Relaxed structures: amorphous Hf68Zr21Ti11 oxide

A learned potential made each cell by melting and quenching, and DFT then relaxed it at 0 K.

A cell of the glass, with its volume free (Hf23O68Ti4Zr7), relaxed in r2SCAN+rVV10:
102
Lattice="10.8316 0 0 0 10.8316 0 0 0 10.8316" pbc="T T T"
Hf 8.9 1.791 0.03
Hf 9.775 8.785 0.111
O 0.061 2.355 0.164
Hf 8.195 5.347 0.191
Zr 1.026 0.405 0.345
Hf 0.54 4.363 0.274
O 2.979 0.697 0.528
Ti 3.674 2.441 0.488
Hf 5.087 6.579 0.464
O 0.959 9.209 0.529
O 8.255 7.427 0.596
O 9.695 10.807 0.616
O 5.484 2.849 0.814
O 1.592 5.933 1.14
O 3.348 7.94 1.266
O 5.061 10.174 1.429
O 9.662 5.025 1.54
O 6.832 5.12 1.8
O 4.255 5.455 1.912
O 8.467 1.838 2.038
O 3.143 3.004 2.149
O 9.575 8.881 2.211
O 5.722 7.639 2.284
O 0.812 3.884 2.415
O 0.569 0.497 2.484
Hf 7.704 8.167 2.517
Hf 9.395 0.07 2.724
Zr 6.817 2.995 2.71
Zr 4.123 9.114 2.698
Hf 2.5 5.066 2.839
O 5.435 1.463 2.979
O 7.505 10.048 3.163
O 3.16 10.816 3.412
Hf 10.227 4.749 3.526
Hf 5.701 5.897 3.463
Hf 3.673 2.099 3.901
O 5.252 3.89 3.871
O 8.185 4.192 4.027
O 0.988 5.941 4.038
O 7.549 6.942 3.994
O 3.652 6.431 4.211
Hf 1.356 10.758 4.288
Hf 6.254 0.281 4.432
O 7.505 1.824 4.411
O 10.098 10.416 4.534
O 5.167 9.291 4.588
O 2.908 3.985 4.718
O 1.399 8.665 4.719
O 1.871 1.755 4.92
O 10.58 3.442 5.002
O 4.716 1.312 5.463
O 5.932 5.794 5.49
O 9.555 7.248 5.545
Hf 2.153 6.882 5.657
Ti 4.522 4.582 5.803
Hf 7.919 3.147 5.916
Ti 1.291 3.467 5.938
Hf 10.428 8.937 5.946
Zr 7.804 6.505 6.19
O 6.748 10.575 6.325
O 5.849 3.464 6.404
O 1.063 10.577 6.438
O 3.349 8.348 6.627
O 8.962 1.692 6.683
O 1.033 5.337 6.66
Hf 5.16 9.245 6.667
O 8.645 4.812 6.78
O 3.612 5.765 6.937
O 3.264 3.277 7.115
O 6.402 7.731 7.197
O 0.877 7.902 7.298
O 9.423 10.017 7.251
Zr 4.687 1.895 7.463
O 0.767 2.723 7.472
O 3.839 10.735 7.471
Hf 10.652 0.994 7.561
Hf 2.213 9.605 7.849
O 6.675 1.938 8.067
Zr 7.763 0.157 8.187
Hf 10.556 6.135 8.205
O 8.679 6.987 8.162
O 5.985 9.798 8.62
Hf 3.181 4.714 8.702
O 1.041 0.073 9.066
O 9.375 1.142 9.069
O 4.925 3.725 9.078
Hf 7.066 7.936 9.134
O 1.379 5.513 9.354
O 4.595 1.327 9.62
O 3.086 9.061 9.6
O 8.402 9.367 9.575
O 9.829 4.952 9.788
O 0.005 7.519 9.793
Ti 6.181 2.541 9.897
O 3.702 6.317 9.895
O 6.577 6.057 9.956
O 7.11 0.89 10.316
Hf 4.673 10.168 10.307
O 2.503 3.518 10.403
O 7.753 3.433 10.494
Zr 1.986 7.429 10.629
O 5.653 8.364 10.551

A cell of the glass, with its volume free (Hf23O68Ti4Zr7), relaxed in r2SCAN+rVV10:
102
Lattice="10.8213 0 0 0 10.8213 0 0 0 10.8213" pbc="T T T"
O 0.884 3.465 0.353
O 4.961 5.034 0.375
O 6.035 2.088 0.549
O 3.141 1.85 0.602
Hf 6.949 5.675 0.555
Hf 10.06 4.677 0.725
Hf 0.792 1.474 0.966
Ti 7.684 1.558 0.963
O 7.406 10.558 0.994
O 9.572 2.543 1.173
O 6.262 7.542 1.186
Hf 3.863 9.465 1.255
O 0.452 6.343 1.411
O 8.734 6.477 1.406
O 3.094 7.527 1.381
Hf 7.891 8.576 1.411
O 2.242 10.621 1.613
O 6.654 4.555 2.337
Zr 4.654 4.893 2.341
O 2.635 5.091 2.342
O 4.869 0.097 2.457
O 10.439 0.533 2.459
Zr 3.349 1.426 2.666
O 7.85 1.561 2.847
O 1.376 2.415 2.771
O 10.348 4.407 2.831
O 0.932 8.356 2.945
O 9.083 8.691 3.024
O 4.555 3.036 3.12
Hf 10.226 6.794 3.176
Hf 9.677 2.406 3.28
Ti 1.403 4.293 3.375
Hf 2.648 7.203 3.368
O 3.869 8.886 3.399
Hf 6.478 2.704 3.804
Zr 10.765 9.888 3.784
O 4.437 6.174 3.931
O 1.047 6.018 4.091
O 8.304 3.554 4.195
O 8.463 6.458 4.303
O 6.486 9.123 4.35
Ti 4.966 10.135 4.39
O 3.297 0.614 4.494
O 6.011 1.104 4.929
O 1.924 3.642 4.964
O 10.376 8.021 5.026
Hf 8.19 8.358 5.078
O 10.252 1.915 5.159
O 1.199 10.158 5.317
O 9.142 10.249 5.258
O 2.705 7.456 5.495
O 6.265 3.672 5.597
Hf 7.932 4.95 5.568
O 9.937 4.722 6.03
Zr 4.458 6.481 6.052
O 6.557 6.628 6.154
Hf 0.579 3.275 6.314
Hf 1.106 8.322 6.33
O 4.551 9.989 6.29
Hf 2.767 0.427 6.428
Hf 9.72 0.558 6.783
O 3.928 1.988 6.766
Hf 5.843 1.964 6.81
O 4.219 4.877 7.037
O 8.478 7.982 7.008
O 0.994 1.447 7.141
O 8.148 1.927 7.147
O 1.25 4.705 7.545
O 2.506 9.322 7.515
O 7.997 4.913 7.616
O 0.195 7.244 7.73
O 0.097 9.82 7.661
O 4.506 7.312 7.944
Hf 10.023 5.506 8
Ti 7.061 7.049 8.012
O 8.602 10.344 8.197
O 5.8 0.532 8.392
Hf 4.461 9.388 8.466
O 10.143 3.458 8.566
O 6.466 8.725 8.608
O 5.977 3.166 8.656
Hf 9.591 8.585 8.725
O 3.242 0.393 8.798
Hf 8.088 3.123 8.805
Zr 4.544 5.13 8.995
O 8.71 6.766 9.066
Hf 1.515 10.116 9.205
O 3.429 3.34 9.274
Hf 1.566 4.047 9.386
O 6.346 6.012 9.405
O 2.691 5.753 9.728
Hf 7.175 10.416 9.657
O 8.139 1.43 9.939
Zr 4.512 1.724 9.911
O 0.153 5.575 9.899
O 0.516 0.774 10.008
O 0.386 8.605 10.074
O 2.963 8.863 10.089
O 8.509 8.931 10.41
O 5.094 10.178 10.47
O 8.278 4.325 10.563
Zr 1.625 7.138 10.769

A cell of the glass, with its volume free (Hf23O66Ti3Zr7), relaxed in r2SCAN+rVV10:
99
Lattice="10.6403 0 0 0 10.6403 0 0 0 10.6403" pbc="T T T"
Hf 5.091 1.238 0.438
O 0.048 7.618 0.375
O 5.793 3.243 0.486
O 3.001 0.366 0.604
Zr 4.77 8.02 0.622
O 7.256 0.938 0.804
Zr 0.934 1.266 0.823
Hf 9.792 4.367 0.991
O 8.399 8.772 1.034
O 8.472 5.908 1.215
Zr 1.761 7.067 1.332
Hf 6.644 4.888 1.445
O 5.381 9.872 1.372
O 2.362 2.826 1.501
O 2.858 5.306 1.574
O 5.74 6.729 1.673
O 8.196 3.532 2.055
Hf 9.473 7.385 2.145
O 0.334 5.628 2.164
O 3.329 8.296 2.175
Hf 7.474 10.096 2.221
O 9.474 0.402 2.393
O 0.085 2.911 2.378
Hf 3.423 10.432 2.506
O 4.622 1.424 2.551
O 1.469 0.304 2.727
O 0.633 8.223 2.793
O 5.513 4.235 2.931
Hf 1.789 4.161 2.992
Zr 8.987 2.155 3.365
O 8.835 8.863 3.608
O 7.218 1.008 3.7
O 8.75 6.313 3.819
O 6.287 9.058 3.771
Hf 0.043 9.904 3.762
O 2.624 6.098 4.044
Zr 4.907 2.844 4.133
Zr 4.001 7.525 4.17
O 3.541 9.622 4.39
O 3.068 3.524 4.468
O 0.637 4.271 4.696
O 5.784 6.616 4.718
Hf 7.542 7.666 4.816
O 9.847 0.767 4.961
O 8.763 3.295 5.032
Hf 6.332 10.551 5.208
Hf 9.579 5.196 5.293
O 4.767 1.14 5.429
O 6.264 3.732 5.509
O 0.852 9.386 5.655
O 0.389 6.524 5.762
Hf 2.079 5.202 5.914
O 3.544 7.786 6.08
O 7.56 9.069 6.244
Ti 5.816 5.474 6.267
O 7.993 6.286 6.283
Hf 3.145 9.897 6.448
O 4.065 5.284 6.52
O 7.131 1.114 6.644
O 1.76 0.993 6.671
Hf 10.542 0.426 6.793
Hf 7.778 3.02 6.835
O 5.245 9.784 6.846
O 9.381 4.434 7.248
O 1.53 3.72 7.305
Hf 0.754 7.844 7.255
O 5.832 6.958 7.516
O 4.801 2.824 7.583
O 6.756 4.554 7.732
O 1.949 6.242 7.72
Ti 5.492 1.112 7.776
O 9.592 1.889 7.927
O 3.705 0.515 7.978
Hf 2.837 2.272 7.963
O 2.463 8.75 7.983
O 10.486 9.535 8.053
Hf 3.775 6.999 8.219
Hf 6.58 8.947 8.22
O 9.925 7.094 8.416
Hf 8.123 5.936 8.518
Hf 10.631 3.6 8.744
O 7.07 2.39 8.845
O 8.139 10.129 8.923
O 4.083 5.04 9.232
Ti 5.634 3.864 9.298
O 4.992 8.35 9.316
O 5.759 0.223 9.353
O 7.724 7.713 9.352
O 1.538 2.276 9.518
O 9.115 4.631 9.684
Hf 9.518 8.74 9.74
O 4.019 2.501 9.804
Hf 8.482 1.203 9.859
O 6.598 5.292 10.012
O 0.92 4.692 10.291
O 3.008 7.252 10.379
O 10.259 0.001 10.469
O 9.93 2.508 10.583
Zr 2.798 4.086 10.609

A cell of the glass, with its volume free (Hf22O66Ti4Zr7), relaxed in r2SCAN+rVV10:
99
Lattice="10.6468 0 0 0 10.6468 0 0 0 10.6468" pbc="T T T"
O 3.923 1.837 0.04
O 8.978 6.39 0.125
O 0.383 4.104 0.237
Hf 6.523 2.214 0.502
O 6.491 6.006 0.453
Hf 9.945 2.471 0.696
Hf 2.049 5.202 0.674
O 4.886 8.672 0.846
O 2.559 9.606 0.877
Hf 8.67 10.044 1.12
O 7.268 8.643 1.321
O 5.375 0.588 1.583
O 8.089 3.048 1.557
O 1.399 6.999 1.599
O 2.436 3.412 1.701
O 10.269 0.476 1.763
Zr 7.942 6.739 1.837
Ti 3.842 2.246 1.906
O 5.392 3.306 1.875
O 3.687 5.754 1.959
Hf 3.32 7.847 1.982
O 10.44 3.039 2.644
O 9.49 8.609 2.69
Zr 5.938 9.57 2.675
O 9.6 5.931 2.802
O 2.742 1.158 2.917
O 7.103 5.228 3.015
O 5.393 7.446 3.048
O 7.822 0.028 3.057
Hf 5.073 4.993 3.145
Zr 8.756 3.958 3.336
Hf 0.353 7.391 3.273
O 3.917 9.469 3.344
Zr 1.641 2.886 3.67
Hf 9.949 10.501 3.733
O 0.994 9.433 3.836
O 3.831 3.482 3.851
O 2.655 7.383 3.934
O 1.337 4.774 4.128
O 0.455 1.315 4.582
O 7.941 2.441 4.567
Hf 2.491 10.622 4.632
O 6.274 9.351 4.724
O 5.294 1.262 4.877
O 4.39 5.932 4.91
Hf 4.583 8.037 4.899
O 9.08 4.744 5.233
O 0.544 7.076 5.247
Hf 7.127 0.513 5.304
O 2.636 1.935 5.372
Hf 2.293 5.871 5.426
O 8.294 7.282 5.499
O 9.125 0.039 5.558
Ti 4.372 2.595 5.631
O 5.841 3.956 5.573
O 3.735 9.617 5.914
Zr 7.871 3.54 6.344
Hf 9.776 6.296 6.35
O 5.696 7.281 6.469
O 1.43 10.404 6.585
Ti 5.295 5.424 6.689
Hf 10.588 1.164 6.756
O 3.489 4.686 6.773
O 2.865 7.34 6.943
O 7.199 1.77 7.086
O 9.698 2.996 7.077
O 1.052 5.303 7.106
Hf 7.452 8.113 7.066
O 7.06 10.045 7.234
O 4.326 2.202 7.454
O 7.062 5.034 7.489
O 9.466 7.976 7.648
Hf 2.738 9.261 7.676
O 1.251 2.381 7.868
O 9.428 0.44 8.257
O 9.438 5.574 8.314
Hf 2.773 5.879 8.42
Ti 7.636 0.68 8.48
O 4.837 5.84 8.513
Hf 0.17 4.032 8.711
Hf 2.981 2.242 8.836
O 7.122 7.309 8.9
O 4.458 8.93 8.91
O 1.226 8.679 8.969
O 2.762 0.18 9.105
Hf 10.191 7.392 9.403
O 2.576 4.115 9.494
Hf 7.689 5.099 9.517
O 6.081 0.56 9.642
O 9.051 3.46 9.64
O 1.013 6.034 9.551
O 6.439 3.531 9.772
Zr 5.328 7.259 9.928
O 0.775 1.516 10.289
O 3.324 6.674 10.331
Zr 1.047 10.217 10.422
Hf 4.379 10.372 10.421
O 8.274 1.004 10.622
O 9.914 9.085 10.556

A cell of the glass, with its volume free (Hf23O68Ti4Zr7), relaxed in r2SCAN+rVV10:
102
Lattice="10.7237 0 0 0 10.7237 0 0 0 10.7237" pbc="T T T"
O 1.643 9.773 0.022
O 5.142 6.109 0.128
Hf 8.399 8.205 0.145
Hf 5.361 9.979 0.426
Hf 4.117 4.407 0.547
O 6.406 3.787 0.566
O 6.627 0.922 0.659
O 10.661 1.486 0.872
O 0.618 6.481 0.902
Zr 2.062 0.867 1.032
O 7.762 6.409 1.148
Ti 0.676 8.453 1.14
O 4.328 8.289 1.213
O 6.836 8.858 1.332
Hf 8.606 1.42 1.368
O 3.887 0.007 1.624
O 8.541 3.435 1.808
O 4.37 2.847 1.853
O 9.654 8.4 1.879
Hf 5.869 7.082 1.959
O 2.756 4.787 2.237
O 1.32 10.031 2.3
Hf 6.35 3.326 2.59
O 1.9 7.725 2.56
O 0.241 4.033 2.742
O 5.487 5.237 2.706
O 9.287 0.189 2.806
Hf 3.291 9.13 2.824
O 1.956 1.744 2.92
Zr 1.155 5.847 2.915
O 7.208 1.576 2.983
Hf 0.404 0.496 3.623
Hf 3.192 3.29 3.551
Ti 9.468 3.946 3.659
O 7.117 7.069 3.712
Hf 8.986 7.872 3.727
O 4.849 8.124 3.706
O 9.882 6.021 3.848
O 7.534 4.326 4.031
O 5.021 2.701 4.242
O 9.901 2.104 4.259
O 10.574 9.297 4.267
O 7.808 9.379 4.417
Hf 7.998 0.681 4.568
O 3.049 10.122 4.551
O 4.099 5.078 4.821
Hf 6.086 5.536 4.889
O 1.561 6.003 5.022
Hf 6.042 8.811 5.2
O 6.07 0.218 5.325
O 1.988 3.265 5.257
O 0.987 0.508 5.646
O 9.964 4.078 5.655
O 7.559 2.255 5.766
O 9.523 7.782 5.787
Hf 5.515 2.176 6.072
Ti 10.451 9.53 6.065
O 9.253 0.272 6.219
Zr 0.366 2.418 6.212
Hf 10.62 5.97 6.204
O 6.512 7.115 6.202
Ti 2.84 10.102 6.346
O 6.179 4.189 6.403
Hf 2.997 4.933 6.477
O 4.372 9.031 6.6
O 8.539 5.681 6.785
O 1.363 8.916 6.773
O 4.152 0.82 6.928
Zr 8.091 3.779 7.043
O 3.898 3.221 7.128
O 7.129 9.334 7.234
O 1.223 5.067 7.533
Hf 8.266 7.55 7.536
O 4.019 6.187 7.647
O 9.531 2.417 7.761
O 9.658 9.189 7.839
O 6.687 1.268 8.02
O 1.33 2.426 7.979
Zr 5.439 10.156 7.967
O 10.354 6.844 8.07
Hf 8.65 0.285 8.283
O 2.426 10.625 8.267
Hf 3.203 1.91 8.544
Hf 0.899 9.341 8.848
O 7.345 3.923 8.954
O 10.541 0.386 9.055
O 2.066 7.665 9.262
O 8.012 6.789 9.413
Hf 3.943 6.982 9.393
O 5.051 8.763 9.427
Zr 0.782 5.995 9.529
O 4.774 0.634 9.62
Hf 10.688 2.339 9.643
O 4.477 3.144 9.705
O 7.812 9.776 9.741
Hf 6.301 2.218 9.851
O 8.562 1.811 10.037
O 10.101 4.39 9.994
O 2.723 5.323 10.076
O 10.359 8.341 10.243
O 2.039 2.216 10.295
Zr 8.123 4.855 10.603

A cell of the glass, with its volume free (Hf23O66Ti3Zr7), relaxed in r2SCAN+rVV10:
99
Lattice="10.717 0 0 0 10.717 0 0 0 10.717" pbc="T T T"
Hf 0.149 10.436 0.072
Zr 7.325 9.178 0.209
Hf 3.75 3.435 0.406
O 0.632 8.347 0.401
Hf 0.484 3.143 0.558
O 6.26 7.006 0.679
O 3.855 8.647 0.736
O 5.737 3.622 0.759
O 8.77 7.634 1
O 3.714 1.494 1.063
O 3.613 5.416 1.061
O 5.89 10.465 1.128
O 0.756 1.266 1.468
O 0.267 5.093 1.473
O 8.117 5.145 1.512
Hf 7.392 3.09 1.853
O 2.15 3.375 1.856
O 10.091 9.947 1.939
O 8.039 1.16 1.969
O 9.734 2.919 2.093
Zr 10.493 7.988 2.24
Ti 3.14 8.516 2.423
O 7.192 8.891 2.433
Zr 7.252 6.93 2.469
O 1.822 7.206 2.526
Hf 2.423 1.398 2.737
Hf 2.303 5.247 2.772
O 2.602 10.115 2.854
Hf 6.623 0.104 2.975
Hf 9.792 0.971 3.024
O 6.021 2.161 3.072
Hf 9.7 4.736 3.064
O 9.164 6.713 3.527
O 4.39 8.188 3.648
O 7.986 3.856 3.748
O 3.916 5.28 3.897
O 0.18 8.703 4.042
O 0.87 1.211 4.1
O 3.276 2.477 4.122
O 0.744 4.889 4.078
O 8.343 10.516 4.112
O 5.033 0.162 4.318
O 6.691 6.605 4.355
O 9.377 2.007 4.853
Hf 5.046 2.24 4.863
Hf 4.237 9.325 5.337
Zr 5.108 5.723 5.423
O 6.075 3.918 5.494
O 1.947 6.878 5.596
Hf 8.341 6.83 5.676
O 6.872 1.394 5.816
Hf 0.846 8.615 5.816
Hf 8.009 3.192 5.863
O 9.258 4.896 5.868
Hf 0.398 1.721 6.026
O 2.484 9.945 5.956
Hf 0.622 5.451 6.097
Hf 8.453 10.65 6.134
O 1.268 3.528 6.317
O 4.481 7.532 6.342
O 7.934 8.694 6.312
O 10.49 10.412 6.326
O 10.234 7.218 6.566
O 4.304 2.179 6.843
O 5.583 9.795 6.753
O 3.778 5.028 6.879
O 6.87 6.366 6.881
O 9.388 1.999 7.238
O 1.696 1.515 7.631
Hf 5.698 0.938 7.738
Ti 3.149 6.672 7.673
O 1.978 8.251 7.744
Hf 6.325 8.155 7.835
Zr 2.76 3.396 7.853
O 1.567 5.53 7.906
O 7.618 0.083 8.009
O 7.073 2.745 7.98
Zr 2.023 10.355 8.211
O 3.96 0.001 8.483
O 4.824 6.915 8.658
O 0.198 9.527 8.923
Hf 8.611 1.516 9.14
O 4.404 3.759 9.224
O 6.864 5.153 9.349
Zr 0.681 7.441 9.282
O 7.8 7.851 9.254
Ti 6.32 3.499 9.547
O 10.031 5.988 9.506
O 5.723 9.215 9.609
O 5.672 1.407 9.697
O 2.575 6.836 9.671
O 10.454 1.727 9.939
O 2.008 3.356 9.886
Hf 8.269 6.161 10.297
O 2.192 10.552 10.254
O 8.746 10.515 10.367
O 7.983 2.897 10.481
Hf 4.343 10.658 10.512
Hf 4.376 6.908 10.595
